Relaxed crystal structures

ZnGeSb2 (I-42d), relaxed in r2SCAN+rVV10:
{"group": "I-42d", "cell": {"a": 6.096, "c": 12.096}, "sites": [["Zn", "4a", 0, 0, 0], ["Ge", "4b", 0, 0, 0.5], ["Sb", "8d", 0.2455, 0.25, 0.125]]}

CdSnSb2 (I-42d), relaxed in r2SCAN+rVV10:
{"group": "I-42d", "cell": {"a": 6.534, "c": 12.914}, "sites": [["Cd", "4a", 0, 0, 0], ["Sn", "4b", 0, 0, 0.5], ["Sb", "8d", 0.2477, 0.25, 0.125]]}

GaGe2Sb (I-42d), relaxed in r2SCAN+rVV10:
{"group": "I-42d", "cell": {"a": 5.891, "c": 11.846}, "sites": [["Ga", "4a", 0, 0, 0], ["Sb", "4b", 0, 0, 0.5], ["Ge", "8d", 0.22, 0.25, 0.125]]}

CdSnSb2 (P-4m2), relaxed in r2SCAN+rVV10:
{"group": "P-4m2", "cell": {"a": 4.589, "c": 6.54}, "sites": [["Cd", "1a", 0, 0, 0], ["Sn", "1c", 0.5, 0.5, 0.5], ["Sb", "2g", 0, 0.5, 0.242]]}

CdSnSb2 (P21/c), relaxed in r2SCAN+rVV10:
{"group": "P2_1/c", "cell": {"a": 7.833, "b": 8.417, "c": 7.796, "beta": 94.39}, "sites": [["Cd", "4e", 0.3994, 0.1135, 0.8926], ["Sn", "4e", 0.097, 0.8937, 0.4003], ["Sb", "4e", 0.1157, 0.1002, 0.1011], ["Sb", "4e", 0.4143, 0.8996, 0.6118]]}
